Relaxed structures from a DFT study of the reaction Mo(CO)6 → Mo(CO)5* + CO (neutral ligand's displacement) on α-cristobalite SiO2(101) with 4.9 single silanols per nm²

They can include metastable forms and reference structures, such as a clean host or a free molecule. Learned potentials proposed many of the starting structures, and made any amorphous part.

A slab (H16O64Si32), relaxed in r2SCAN+rVV10 with the first 40 atoms held:
112
Lattice="12.8567 0 0 -2.0524 12.6918 0 0 0 27.5" pbc="T T F"
H 7.08 2.814 6
H 3.353 5.987 6
H -0.375 9.16 6
H 8.755 12.333 6
H 1.73 0.184 6.474
H 10.859 3.357 6.474
H 7.132 6.53 6.474
H 3.405 9.703 6.474
O 5.86 1.102 7.332
O 2.133 4.275 7.332
O 11.262 7.448 7.332
O 7.535 10.621 7.332
Si 6.589 2.542 7.355
Si 2.862 5.715 7.355
Si -0.866 8.888 7.355
Si 8.264 12.061 7.355
Si 2.254 0.295 7.843
O 9.267 0.518 7.773
Si 11.383 3.467 7.843
O 5.539 3.691 7.773
Si 7.656 6.64 7.843
O 1.812 6.864 7.773
Si 3.929 9.813 7.843
O 10.941 10.037 7.773
O 0 2.816 7.898
O 9.129 5.989 7.898
O 5.402 9.162 7.898
O 1.675 12.335 7.898
Si 5.232 0.017 8.345
O 2.383 1.84 8.29
Si 1.505 3.19 8.345
O 11.512 5.013 8.29
Si 10.634 6.363 8.345
O 7.785 8.186 8.29
Si 6.907 9.536 8.345
O 4.058 11.358 8.29
O 7.806 2.577 8.414
O 4.078 5.75 8.414
O 0.351 8.923 8.414
O 9.481 12.096 8.414
Si 9.105 1.719 8.854
O 10.407 2.675 8.863
Si 5.378 4.892 8.854
O 6.68 5.848 8.863
Si 1.651 8.065 8.854
O 2.952 9.021 8.863
Si 10.78 11.238 8.853
O -0.775 12.194 8.863
O 5.248 0.658 9.824
O 1.52 3.831 9.824
O 10.65 7.005 9.824
O 6.923 10.178 9.823
O 8.916 1.149 10.354
O 5.187 4.321 10.354
O 1.462 7.494 10.354
O 10.588 10.666 10.353
O 0.043 2.188 11.244
O 9.172 5.361 11.241
O 5.445 8.534 11.241
O 1.715 11.708 11.242
Si 4.564 0.427 11.262
Si 0.837 3.601 11.262
Si 9.966 6.773 11.261
Si 6.239 9.947 11.26
O 3.556 1.647 11.585
O -0.173 4.818 11.586
O 8.956 7.991 11.584
O 5.229 11.164 11.583
Si 9.372 1.369 11.894
Si 5.645 4.542 11.893
Si 1.918 7.716 11.894
Si 11.046 10.886 11.892
O 10.842 0.765 12.16
O 7.115 3.937 12.157
O 3.388 7.112 12.161
O -0.34 10.282 12.156
O 9.487 2.938 12.259
O 5.761 6.111 12.257
O 2.033 9.284 12.259
O -1.695 12.455 12.258
O 5.719 0.444 12.395
Si 12.391 1.145 12.385
O 1.993 3.62 12.393
Si 8.663 4.319 12.383
O 11.122 6.792 12.394
Si 4.937 7.492 12.383
O 7.395 9.966 12.393
Si 1.207 10.664 12.383
Si 3.319 2.759 12.741
Si -0.409 5.932 12.741
Si 8.719 9.103 12.74
Si 4.993 12.276 12.741
O 8.311 0.588 12.833
O 4.585 3.761 12.835
O 0.857 6.934 12.834
O 9.986 10.104 12.834
O -0.225 1.826 13.845
O 8.901 5.004 13.842
O 5.179 8.177 13.843
O 1.442 11.348 13.844
H 0.682 1.782 14.179
O 2.968 2.027 14.152
H 9.805 4.955 14.181
O -0.758 5.202 14.154
H 6.087 8.133 14.175
O 8.367 8.37 14.151
H 2.345 11.297 14.185
O 4.648 11.542 14.152
H 3.359 1.162 14.32
H -0.363 4.34 14.325
H 8.756 7.505 14.318
H 5.035 10.674 14.314

A slab (C6H16MoO70Si32), relaxed in r2SCAN+rVV10 with the first 40 atoms held:
125
Lattice="12.8567 0 0 -2.0524 12.6918 0 0 0 27.5" pbc="T T F"
H 7.08 2.814 6
H 3.353 5.987 6
H -0.375 9.16 6
H 8.755 12.333 6
H 1.73 0.184 6.474
H 10.859 3.357 6.474
H 7.132 6.53 6.474
H 3.405 9.703 6.474
O 5.86 1.102 7.332
O 2.133 4.275 7.332
O 11.262 7.448 7.332
O 7.535 10.621 7.332
Si 6.589 2.542 7.355
Si 2.862 5.715 7.355
Si -0.866 8.888 7.355
Si 8.264 12.061 7.355
Si 2.254 0.295 7.843
O 9.267 0.518 7.773
Si 11.383 3.467 7.843
O 5.539 3.691 7.773
Si 7.656 6.64 7.843
O 1.812 6.864 7.773
Si 3.929 9.813 7.843
O 10.941 10.037 7.773
O 0 2.816 7.898
O 9.129 5.989 7.898
O 5.402 9.162 7.898
O 1.675 12.335 7.898
Si 5.232 0.017 8.345
O 2.383 1.84 8.29
Si 1.505 3.19 8.345
O 11.512 5.013 8.29
Si 10.634 6.363 8.345
O 7.785 8.186 8.29
Si 6.907 9.536 8.345
O 4.058 11.358 8.29
O 7.806 2.577 8.414
O 4.078 5.75 8.414
O 0.351 8.923 8.414
O 9.481 12.096 8.414
Si 9.105 1.72 8.85
O 10.408 2.675 8.864
Si 5.379 4.892 8.855
O 6.681 5.848 8.863
Si 1.651 8.066 8.853
O 2.953 9.021 8.863
Si 10.78 11.237 8.852
O -0.775 12.194 8.863
O 5.253 0.655 9.826
O 1.51 3.822 9.831
O 10.64 7.005 9.823
O 6.932 10.185 9.819
O 8.908 1.143 10.346
O 10.586 10.654 10.346
O 5.198 4.329 10.359
O 1.465 7.495 10.353
O 5.485 8.499 11.215
O 1.722 11.698 11.237
Si 4.577 0.413 11.267
O 0.065 2.176 11.282
Si 0.852 3.592 11.283
O 9.227 5.331 11.275
Si 9.983 6.764 11.271
Si 6.256 9.923 11.253
O 3.577 1.633 11.605
O -0.156 4.806 11.627
O 8.948 7.956 11.611
O 5.218 11.115 11.586
Si 9.385 1.339 11.88
Si 5.67 4.534 11.898
Si 1.944 7.712 11.887
Si 11.06 10.859 11.882
O 10.855 0.726 12.118
O 7.143 3.929 12.146
O 3.415 7.104 12.134
O -0.324 10.249 12.125
O 9.5 2.897 12.282
O 5.786 6.099 12.284
O 2.064 9.28 12.257
O -1.676 12.425 12.251
O 5.734 0.406 12.398
Si 12.396 1.106 12.389
O 2.021 3.614 12.401
Si 8.691 4.288 12.403
O 11.16 6.822 12.377
Si 4.961 7.481 12.371
O 7.41 9.955 12.384
Si 1.215 10.648 12.371
Si 5.007 12.236 12.736
O 8.331 0.541 12.815
Si 3.345 2.753 12.755
O 4.612 3.752 12.838
Si -0.387 5.951 12.754
O 0.896 6.932 12.839
Si 8.728 9.092 12.75
O 10.013 10.068 12.826
O 5.186 8.203 13.818
O 1.425 11.331 13.837
O -0.272 1.741 13.877
O 8.919 4.943 13.878
H 0.631 1.734 14.221
O 2.996 2.033 14.173
H 9.833 4.935 14.201
O -0.779 5.289 14.185
H 6.086 8.151 14.17
O 8.364 8.387 14.173
H 2.313 11.259 14.209
O 4.713 11.513 14.168
H 4.994 10.594 14.259
H 3.408 1.182 14.353
H 8.783 7.546 14.379
H -0.353 4.481 14.483
O 8.255 11.794 14.797
O 6.731 2.194 14.882
C 7.747 12.516 15.519
C 7.538 1.787 15.579
O 10.934 3.407 16.127
C 10.216 2.562 16.408
Mo 8.923 1.058 16.912
C 5.56 12.224 17.344
O 4.832 11.371 17.553
C 10.257 0.353 18.304
C 8.084 2.238 18.367
O 8.942 12.657 19.085
O 7.627 2.892 19.183

A slab (C6H16MoO70Si32), relaxed in r2SCAN+rVV10 with the first 40 atoms held:
125
Lattice="12.8567 0 0 -2.0524 12.6918 0 0 0 27.5" pbc="T T F"
H 7.08 2.814 6
H 3.353 5.987 6
H -0.375 9.16 6
H 8.755 12.333 6
H 1.73 0.184 6.474
H 10.859 3.357 6.474
H 7.132 6.53 6.474
H 3.405 9.703 6.474
O 5.86 1.102 7.332
O 2.133 4.275 7.332
O 11.262 7.448 7.332
O 7.535 10.621 7.332
Si 6.589 2.542 7.355
Si 2.862 5.715 7.355
Si -0.866 8.888 7.355
Si 8.264 12.061 7.355
Si 2.254 0.295 7.843
O 9.267 0.518 7.773
Si 11.383 3.467 7.843
O 5.539 3.691 7.773
Si 7.656 6.64 7.843
O 1.812 6.864 7.773
Si 3.929 9.813 7.843
O 10.941 10.037 7.773
O 0 2.816 7.898
O 9.129 5.989 7.898
O 5.402 9.162 7.898
O 1.675 12.335 7.898
Si 5.232 0.017 8.345
O 2.383 1.84 8.29
Si 1.505 3.19 8.345
O 11.512 5.013 8.29
Si 10.634 6.363 8.345
O 7.785 8.186 8.29
Si 6.907 9.536 8.345
O 4.058 11.358 8.29
O 7.806 2.577 8.414
O 4.078 5.75 8.414
O 0.351 8.923 8.414
O 9.481 12.096 8.414
Si 9.107 1.721 8.849
Si 10.775 11.236 8.848
O 10.409 2.676 8.863
Si 5.38 4.893 8.856
O 6.681 5.848 8.863
Si 1.65 8.066 8.853
O 2.953 9.021 8.865
O -0.774 12.188 8.866
O 5.258 0.625 9.84
O 1.52 3.82 9.832
O 10.656 7.012 9.818
O 6.93 10.185 9.819
O 8.924 1.149 10.346
O 10.536 10.648 10.331
O 5.204 4.331 10.361
O 1.457 7.503 10.357
O 9.255 5.309 11.241
O 5.499 8.495 11.22
Si 4.62 0.394 11.302
O 0.136 2.122 11.277
Si 0.884 3.558 11.289
Si 10.003 6.745 11.262
Si 6.273 9.918 11.262
O 1.742 11.69 11.303
O 3.627 1.622 11.634
O -0.151 4.746 11.649
O 8.955 7.919 11.614
O 5.241 11.107 11.617
Si 9.423 1.344 11.873
Si 5.695 4.537 11.895
Si 1.944 7.688 11.891
Si 11.054 10.81 11.854
O -0.331 10.162 11.997
O 10.894 0.723 12.095
O 7.169 3.929 12.127
O 3.423 7.087 12.106
O 9.541 2.901 12.282
O 5.805 6.1 12.285
O 2.043 9.246 12.32
O -1.654 12.366 12.259
O 5.782 0.382 12.425
Si 12.44 1.064 12.382
O 2.057 3.597 12.403
Si 8.718 4.285 12.383
O 11.181 6.79 12.366
Si 4.964 7.474 12.366
O 7.44 9.935 12.378
Si 1.176 10.608 12.361
O 8.375 0.562 12.816
Si 3.386 2.751 12.77
O 4.648 3.756 12.848
Si -0.378 5.908 12.757
O 0.913 6.879 12.839
Si 8.741 9.054 12.755
O 10.038 10.017 12.828
Si 5.071 12.233 12.774
O 8.942 4.969 13.848
O 5.141 8.192 13.82
O 1.301 11.332 13.817
O -0.227 1.7 13.87
H 0.678 1.704 14.209
O 3.041 2.05 14.198
H 9.853 4.954 14.178
O -0.782 5.269 14.195
H 6.04 8.203 14.177
O 8.381 8.344 14.175
O 4.957 11.546 14.237
H 8.714 7.451 14.32
H 4.781 10.599 14.266
H 3.539 1.258 14.427
H -0.373 4.456 14.502
H 1.196 10.788 14.6
O 8.347 11.798 14.768
O 6.813 2.205 14.912
C 7.828 12.503 15.499
C 7.622 1.782 15.599
O 11.034 3.368 16.16
C 10.309 2.525 16.43
Mo 9.008 1.025 16.918
C 5.638 12.189 17.325
O 4.904 11.34 17.529
C 10.341 0.294 18.293
C 8.182 2.187 18.391
O 9.028 12.582 19.064
O 7.732 2.832 19.219

A slab (C6H16MoO70Si32), relaxed in r2SCAN+rVV10 with the first 40 atoms held:
125
Lattice="12.8567 0 0 -2.0524 12.6918 0 0 0 27.5" pbc="T T F"
H 7.08 2.814 6
H 3.353 5.987 6
H -0.375 9.16 6
H 8.755 12.333 6
H 1.73 0.184 6.474
H 10.859 3.357 6.474
H 7.132 6.53 6.474
H 3.405 9.703 6.474
O 5.86 1.102 7.332
O 2.133 4.275 7.332
O 11.262 7.448 7.332
O 7.535 10.621 7.332
Si 6.589 2.542 7.355
Si 2.862 5.715 7.355
Si -0.866 8.888 7.355
Si 8.264 12.061 7.355
Si 2.254 0.295 7.843
O 9.267 0.518 7.773
Si 11.383 3.467 7.843
O 5.539 3.691 7.773
Si 7.656 6.64 7.843
O 1.812 6.864 7.773
Si 3.929 9.813 7.843
O 10.941 10.037 7.773
O 0 2.816 7.898
O 9.129 5.989 7.898
O 5.402 9.162 7.898
O 1.675 12.335 7.898
Si 5.232 0.017 8.345
O 2.383 1.84 8.29
Si 1.505 3.19 8.345
O 11.512 5.013 8.29
Si 10.634 6.363 8.345
O 7.785 8.186 8.29
Si 6.907 9.536 8.345
O 4.058 11.358 8.29
O 7.806 2.577 8.414
O 4.078 5.75 8.414
O 0.351 8.923 8.414
O 9.481 12.096 8.414
Si 5.373 4.892 8.849
Si 9.103 1.72 8.851
O 10.408 2.673 8.866
O 6.683 5.84 8.866
Si 1.654 8.067 8.85
O 2.954 9.024 8.862
Si 10.78 11.237 8.852
O -0.775 12.193 8.863
O 5.278 0.661 9.821
O 1.503 3.814 9.835
O 10.661 6.963 9.844
O 6.946 10.181 9.82
O 5.125 4.324 10.34
O 10.588 10.653 10.346
O 8.892 1.157 10.35
O 1.488 7.503 10.352
O 5.58 8.424 11.206
O 1.763 11.667 11.192
Si 4.61 0.384 11.257
O 0.099 2.158 11.312
Si 0.881 3.578 11.305
O 9.278 5.279 11.321
Si 10.044 6.708 11.311
Si 6.303 9.872 11.26
O 3.594 1.582 11.612
O 9.004 7.899 11.648
O 5.232 11.027 11.62
O -0.12 4.787 11.679
Si 9.386 1.303 11.883
Si 5.658 4.472 11.859
Si 1.994 7.718 11.876
Si 11.089 10.844 11.875
O 7.13 3.819 11.964
O 10.865 0.697 12.064
O 3.466 7.097 12.103
O -0.288 10.238 12.083
O 5.814 6.021 12.297
O 2.12 9.284 12.259
Si 1.248 10.639 12.34
O -1.663 12.406 12.267
O 5.769 0.357 12.388
Si 12.395 1.082 12.391
O 9.472 2.846 12.364
O 2.073 3.583 12.396
Si 8.636 4.229 12.366
O 11.203 6.742 12.434
Si 5.019 7.425 12.36
O 7.467 9.916 12.38
Si 5.027 12.173 12.744
O 8.36 0.465 12.815
Si 3.371 2.697 12.767
O 4.652 3.684 12.846
Si -0.296 5.935 12.82
O 0.95 6.96 12.832
Si 8.783 9.056 12.762
O 10.067 10.031 12.828
O 8.725 4.961 13.825
O 5.245 8.149 13.807
O 1.434 11.361 13.795
O 12.483 1.691 13.895
H 6.152 8.121 14.145
H 3.275 1.029 14.248
H 0.503 1.9 14.237
O 3.051 1.964 14.182
O 8.418 8.374 14.198
H 2.311 11.279 14.192
O 4.728 11.477 14.189
O -0.363 5.334 14.311
H 4.975 10.549 14.278
H 8.88 7.558 14.415
H 8.233 4.543 14.537
H 11.852 4.659 14.544
O 8.384 11.781 14.734
O 7.016 2.381 14.871
C 7.893 12.503 15.465
C 7.749 1.847 15.573
O 11.005 3.443 16.063
C 10.345 2.56 16.37
Mo 9.087 1.037 16.884
C 5.714 12.197 17.298
O 4.984 11.345 17.5
C 10.458 0.318 18.245
C 8.268 2.177 18.378
O 9.17 12.631 19.001
O 7.818 2.807 19.218

A slab (C6H16MoO70Si32), relaxed in r2SCAN+rVV10 with the first 40 atoms held:
125
Lattice="12.8567 0 0 -2.0524 12.6918 0 0 0 27.5" pbc="T T F"
H 7.08 2.814 6
H 3.353 5.987 6
H -0.375 9.16 6
H 8.755 12.333 6
H 1.73 0.184 6.474
H 10.859 3.357 6.474
H 7.132 6.53 6.474
H 3.405 9.703 6.474
O 5.86 1.102 7.332
O 2.133 4.275 7.332
O 11.262 7.448 7.332
O 7.535 10.621 7.332
Si 6.589 2.542 7.355
Si 2.862 5.715 7.355
Si -0.866 8.888 7.355
Si 8.264 12.061 7.355
Si 2.254 0.294 7.843
O 9.266 0.518 7.774
Si 11.383 3.467 7.843
O 5.539 3.691 7.774
Si 7.656 6.64 7.843
O 1.812 6.864 7.774
Si 3.929 9.813 7.843
O 10.942 10.037 7.774
O 0 2.816 7.898
O 9.129 5.989 7.898
O 5.402 9.162 7.898
O 1.675 12.335 7.898
Si 5.232 0.017 8.345
O 2.383 1.84 8.29
Si 1.505 3.19 8.345
O 11.512 5.013 8.29
Si 10.634 6.363 8.345
O 7.785 8.186 8.29
Si 6.907 9.536 8.345
O 4.058 11.358 8.29
O 7.806 2.577 8.414
O 4.078 5.75 8.414
O 0.351 8.923 8.414
O 9.48 12.096 8.414
Si 9.107 1.721 8.849
Si 10.775 11.237 8.849
O 10.409 2.676 8.864
Si 5.379 4.893 8.856
O 6.681 5.848 8.863
Si 1.65 8.066 8.853
O 2.953 9.021 8.865
O -0.774 12.188 8.866
O 5.258 0.625 9.84
O 1.521 3.823 9.831
O 10.656 7.014 9.817
O 6.929 10.185 9.819
O 8.924 1.15 10.347
O 10.536 10.649 10.332
O 5.204 4.331 10.362
O 1.457 7.503 10.357
O 9.254 5.311 11.238
O 5.5 8.496 11.223
Si 4.622 0.395 11.303
O 0.138 2.123 11.273
Si 0.884 3.56 11.287
Si 10.003 6.747 11.261
Si 6.273 9.92 11.264
O 1.746 11.69 11.306
O 3.627 1.621 11.634
O -0.152 4.746 11.648
O 8.957 7.921 11.615
O 5.242 11.108 11.62
Si 9.425 1.347 11.873
Si 5.695 4.536 11.896
Si 1.944 7.687 11.891
Si 11.055 10.812 11.854
O -0.331 10.163 11.997
O 10.896 0.726 12.093
O 7.17 3.93 12.127
O 3.423 7.086 12.105
O 9.543 2.904 12.282
O 5.805 6.1 12.286
O 2.043 9.245 12.32
O -1.652 12.368 12.258
O 5.785 0.387 12.424
Si 12.443 1.066 12.379
O 2.057 3.6 12.4
Si 8.718 4.287 12.382
O 11.181 6.789 12.367
Si 4.964 7.474 12.367
O 7.442 9.936 12.378
Si 1.177 10.608 12.362
O 8.379 0.564 12.817
Si 3.384 2.752 12.769
O 4.649 3.755 12.849
Si -0.378 5.907 12.757
O 0.913 6.878 12.839
Si 8.742 9.056 12.756
O 10.039 10.02 12.83
Si 5.074 12.236 12.775
O 8.945 4.974 13.845
O 5.136 8.189 13.823
O 1.301 11.33 13.819
O -0.223 1.705 13.866
H 0.683 1.711 14.203
O 3.032 2.051 14.196
H 9.858 4.964 14.171
O -0.781 5.268 14.195
H 6.035 8.207 14.179
O 8.384 8.346 14.176
O 4.961 11.554 14.241
H 8.712 7.451 14.318
H 4.767 10.611 14.274
H 3.526 1.258 14.428
H -0.37 4.455 14.502
H 1.167 10.79 14.601
O 8.356 11.787 14.752
O 6.876 2.234 14.908
C 7.846 12.488 15.493
C 7.671 1.793 15.599
O 11.092 3.337 16.184
C 10.358 2.501 16.447
Mo 9.039 1.011 16.919
C 5.644 12.193 17.315
O 4.895 11.355 17.51
C 10.361 0.25 18.291
C 8.224 2.178 18.394
O 9.044 12.526 19.06
O 7.778 2.83 19.219

A slab (C5H16MoO69Si32), relaxed in r2SCAN+rVV10 with the first 40 atoms held:
123
Lattice="12.8567 0 0 -2.0524 12.6918 0 0 0 27.5" pbc="T T F"
H 7.08 2.814 6
H 3.353 5.987 6
H -0.375 9.16 6
H 8.755 12.333 6
H 1.73 0.184 6.474
H 10.859 3.357 6.474
H 7.132 6.53 6.474
H 3.405 9.703 6.474
O 5.86 1.102 7.332
O 2.133 4.275 7.332
O 11.262 7.448 7.332
O 7.535 10.621 7.332
Si 6.589 2.542 7.355
Si 2.862 5.715 7.355
Si -0.866 8.888 7.355
Si 8.264 12.061 7.355
Si 2.254 0.295 7.843
O 9.267 0.518 7.773
Si 11.383 3.467 7.843
O 5.539 3.691 7.773
Si 7.656 6.64 7.843
O 1.812 6.864 7.773
Si 3.929 9.813 7.843
O 10.941 10.037 7.773
O 0 2.816 7.898
O 9.129 5.989 7.898
O 5.402 9.162 7.898
O 1.675 12.335 7.898
Si 5.232 0.017 8.345
O 2.383 1.84 8.29
Si 1.505 3.19 8.345
O 11.512 5.013 8.29
Si 10.634 6.363 8.345
O 7.785 8.186 8.29
Si 6.907 9.536 8.345
O 4.058 11.358 8.29
O 7.806 2.577 8.414
O 4.078 5.75 8.414
O 0.351 8.923 8.414
O 9.481 12.096 8.414
Si 9.1 1.717 8.849
Si 1.65 8.061 8.85
O 10.407 2.668 8.865
Si 5.38 4.893 8.85
O 6.68 5.851 8.862
O 2.949 9.022 8.865
Si 10.783 11.241 8.853
O -0.772 12.195 8.863
O 5.234 0.67 9.82
O 1.549 3.817 9.829
O 10.639 7.001 9.828
O 6.938 10.178 9.824
O 8.854 1.122 10.33
O 5.207 4.32 10.349
O 1.454 7.454 10.334
O 10.623 10.693 10.367
O 0.048 2.196 11.238
O 5.459 8.524 11.221
Si 4.588 0.459 11.277
Si 0.879 3.586 11.275
O 9.231 5.343 11.293
Si 10.005 6.766 11.293
Si 6.264 9.927 11.263
O 1.761 11.722 11.279
O 3.579 1.658 11.638
O -0.117 4.816 11.589
O 9.005 7.984 11.649
O 5.247 11.138 11.596
Si 9.385 1.315 11.846
Si 5.706 4.547 11.873
Si 1.95 7.665 11.86
Si 11.075 10.921 11.906
O 10.854 0.665 11.986
O 7.163 3.907 12.122
O 3.425 7.064 12.094
O 9.533 2.877 12.213
O 5.834 6.116 12.234
O 2.064 9.247 12.177
O -0.311 10.303 12.186
Si 12.356 1.145 12.341
Si 1.252 10.621 12.343
O -1.668 12.481 12.309
O 5.774 0.467 12.375
O 2.021 3.578 12.419
Si 8.714 4.261 12.392
O 11.189 6.789 12.393
Si 4.964 7.468 12.353
O 7.41 9.926 12.402
Si 5.019 12.267 12.733
O 8.364 0.538 12.841
Si 3.383 2.789 12.792
O 4.639 3.807 12.832
Si -0.359 5.914 12.758
O 0.912 6.918 12.847
Si 8.763 9.123 12.78
O 10.018 10.142 12.842
O 12.464 1.921 13.763
O 5.148 8.155 13.818
O 8.915 4.85 13.887
O 1.581 11.208 13.851
H 2.523 11.403 14.01
O 4.584 11.549 14.137
O 3.197 2.095 14.242
H 9.822 4.913 14.213
O -0.691 5.162 14.159
O 8.452 8.485 14.238
H -0.352 4.264 14.264
H 6 8.024 14.251
H 4.99 10.703 14.358
H 12.573 1.378 14.554
H 9.171 8.047 14.703
H 3.876 2.217 14.908
O -1.286 8.322 15.037
C -0.544 9.164 15.283
C -0.968 11.91 15.7
O -1.913 12.573 15.695
Mo 0.632 10.706 15.914
C 2.213 9.431 16.304
O 3.055 8.716 16.595
C 1.651 12.339 16.617
O 4.214 0.593 17.012
C -0.02 10.333 17.721
O -0.405 10.115 18.784

A slab (C5H16MoO69Si32), relaxed in r2SCAN+rVV10 with the first 40 atoms held:
123
Lattice="12.8567 0 0 -2.0524 12.6918 0 0 0 27.5" pbc="T T F"
H 7.08 2.814 6
H 3.353 5.987 6
H -0.375 9.16 6
H 8.755 12.333 6
H 1.73 0.184 6.474
H 10.859 3.357 6.474
H 7.132 6.53 6.474
H 3.405 9.703 6.474
O 5.86 1.102 7.332
O 2.133 4.275 7.332
O 11.262 7.448 7.332
O 7.535 10.621 7.332
Si 6.589 2.542 7.355
Si 2.862 5.715 7.355
Si -0.866 8.888 7.355
Si 8.264 12.061 7.355
Si 2.254 0.295 7.843
O 9.267 0.518 7.773
Si 11.383 3.467 7.843
O 5.539 3.691 7.773
Si 7.656 6.64 7.843
O 1.812 6.864 7.773
Si 3.929 9.813 7.843
O 10.941 10.037 7.773
O 0 2.816 7.898
O 9.129 5.989 7.898
O 5.402 9.162 7.898
O 1.675 12.335 7.898
Si 5.232 0.017 8.345
O 2.383 1.84 8.29
Si 1.505 3.19 8.345
O 11.512 5.013 8.29
Si 10.634 6.363 8.345
O 7.785 8.186 8.29
Si 6.907 9.536 8.345
O 4.058 11.358 8.29
O 7.806 2.577 8.414
O 4.078 5.75 8.414
O 0.351 8.923 8.414
O 9.481 12.096 8.414
Si 9.102 1.721 8.842
O 10.41 2.669 8.866
Si 5.38 4.894 8.856
O 6.682 5.849 8.861
Si 1.65 8.067 8.856
O 2.954 9.02 8.864
Si 10.775 11.237 8.853
O -0.773 12.187 8.866
O 5.254 0.619 9.844
O 1.536 3.784 9.847
O 10.662 7.001 9.825
O 6.967 10.182 9.815
O 8.858 1.145 10.328
O 10.535 10.672 10.347
O 5.206 4.35 10.366
O 1.456 7.524 10.368
O 9.289 5.261 11.226
O 5.513 8.458 11.167
Si 6.286 9.878 11.234
Si 4.604 0.373 11.299
O 0.145 2.107 11.326
Si 0.923 3.528 11.318
Si 10.021 6.704 11.272
O 1.728 11.669 11.281
O -0.104 4.733 11.647
O 8.964 7.871 11.636
O 5.23 11.058 11.552
O 3.624 1.598 11.655
Si 9.4 1.304 11.839
Si 5.701 4.543 11.901
Si 1.936 7.702 11.906
Si 11.028 10.818 11.88
O 10.862 0.643 11.962
O -0.356 10.175 12.026
O 7.177 3.932 12.107
O 3.424 7.116 12.108
O 9.526 2.847 12.289
O 5.805 6.105 12.317
Si 4.969 7.481 12.349
O -1.704 12.362 12.343
O 5.78 0.329 12.416
Si 12.369 1.056 12.38
O 2.085 3.551 12.438
Si 8.73 4.252 12.376
O 11.192 6.738 12.386
O 2.018 9.256 12.358
O 7.427 9.896 12.376
Si 1.155 10.623 12.374
Si 5.069 12.181 12.698
O 8.376 0.492 12.796
Si 3.429 2.72 12.817
O 4.659 3.765 12.844
Si -0.351 5.874 12.768
O 0.918 6.875 12.85
Si 8.73 9.015 12.76
O 10.008 10.002 12.836
O 12.439 1.78 13.831
O 8.961 4.953 13.827
O 5.168 8.277 13.768
O 1.286 11.412 13.793
H 4.919 10.406 14.085
O 4.96 11.375 14.126
H 9.861 4.906 14.18
O -0.715 5.188 14.198
H 6.039 8.182 14.181
O 8.351 8.33 14.185
H 3.155 1.077 14.299
O 3.313 2.026 14.268
H -0.254 4.376 14.431
H 8.708 7.456 14.377
H 11.963 1.361 14.556
H 1.181 10.951 14.628
O 6.651 2.62 15.098
C 6.847 1.55 15.451
O 10.34 0.428 15.552
C 9.249 0.129 15.773
Mo 5.258 12.387 16.191
C 3.276 12.019 16.556
O 2.162 11.819 16.739
C 5.816 10.595 17.011
O 6.153 9.621 17.507
C 7.519 0.519 17.957
O 7.641 1.004 18.994

A slab (C5H16MoO69Si32), relaxed in r2SCAN+rVV10 with the first 40 atoms held:
123
Lattice="12.8567 0 0 -2.0524 12.6918 0 0 0 27.5" pbc="T T F"
H 7.08 2.814 6
H 3.353 5.987 6
H -0.375 9.16 6
H 8.755 12.333 6
H 1.73 0.184 6.474
H 10.859 3.357 6.474
H 7.132 6.53 6.474
H 3.405 9.703 6.474
O 5.86 1.102 7.332
O 2.133 4.275 7.332
O 11.262 7.448 7.332
O 7.535 10.621 7.332
Si 6.589 2.542 7.355
Si 2.862 5.715 7.355
Si -0.866 8.888 7.355
Si 8.264 12.061 7.355
Si 2.254 0.295 7.843
O 9.267 0.518 7.773
Si 11.383 3.467 7.843
O 5.539 3.691 7.773
Si 7.656 6.64 7.843
O 1.812 6.864 7.773
Si 3.929 9.813 7.843
O 10.941 10.037 7.773
O 0 2.816 7.898
O 9.129 5.989 7.898
O 5.402 9.162 7.898
O 1.675 12.335 7.898
Si 5.232 0.017 8.345
O 2.383 1.84 8.29
Si 1.505 3.19 8.345
O 11.512 5.013 8.29
Si 10.634 6.363 8.345
O 7.785 8.186 8.29
Si 6.907 9.536 8.345
O 4.058 11.358 8.29
O 7.806 2.577 8.414
O 4.078 5.75 8.414
O 0.351 8.923 8.414
O 9.481 12.096 8.414
Si 9.1 1.717 8.849
Si 1.649 8.061 8.849
O 10.407 2.668 8.865
Si 5.38 4.893 8.85
O 6.68 5.851 8.862
O 2.949 9.022 8.865
Si 10.783 11.241 8.853
O -0.772 12.195 8.863
O 5.234 0.67 9.82
O 1.548 3.818 9.829
O 10.639 7.001 9.828
O 6.938 10.177 9.824
O 8.854 1.122 10.33
O 5.207 4.32 10.348
O 1.453 7.452 10.333
O 10.624 10.694 10.367
O 0.046 2.198 11.237
O 5.456 8.526 11.222
Si 4.587 0.461 11.277
Si 0.876 3.588 11.274
O 9.229 5.346 11.294
Si 10.004 6.768 11.293
Si 6.263 9.928 11.263
O 1.758 11.726 11.281
O 3.58 1.663 11.638
O -0.119 4.819 11.588
O 9.005 7.988 11.647
O 5.247 11.141 11.595
Si 9.385 1.316 11.846
Si 5.705 4.548 11.873
Si 1.948 7.666 11.859
Si 11.075 10.924 11.907
O 10.853 0.666 11.986
O 7.162 3.908 12.123
O 3.423 7.064 12.094
O 9.532 2.879 12.211
O 5.833 6.117 12.232
O 2.063 9.248 12.172
O -0.311 10.306 12.191
Si 12.355 1.148 12.34
Si 1.252 10.622 12.344
O -1.669 12.484 12.309
O 5.772 0.469 12.376
O 2.018 3.58 12.418
Si 8.713 4.262 12.392
O 11.187 6.791 12.393
Si 4.962 7.468 12.353
O 7.408 9.927 12.403
Si 5.018 12.269 12.732
O 8.363 0.54 12.841
Si 3.38 2.792 12.793
O 4.638 3.809 12.832
Si -0.361 5.916 12.757
O 0.91 6.92 12.847
Si 8.763 9.125 12.78
O 10.017 10.146 12.842
O 12.463 1.925 13.761
O 5.146 8.155 13.819
O 8.915 4.849 13.888
O 1.587 11.204 13.852
H 2.532 11.389 14.01
O 4.581 11.55 14.135
O 3.184 2.108 14.245
H 9.822 4.913 14.213
O -0.692 5.163 14.158
O 8.455 8.485 14.237
H -0.352 4.266 14.263
H 5.996 8.019 14.255
H 4.994 10.708 14.361
H 12.574 1.384 14.553
H 9.175 8.049 14.701
H 3.893 2.164 14.888
O -1.281 8.327 15.042
C -0.54 9.169 15.289
C -0.966 11.921 15.699
O -1.909 12.587 15.695
Mo 0.634 10.717 15.918
C 2.218 9.451 16.325
O 3.065 8.747 16.627
C 1.656 12.353 16.603
O 4.225 0.612 16.98
C -0.023 10.358 17.726
O -0.413 10.148 18.789
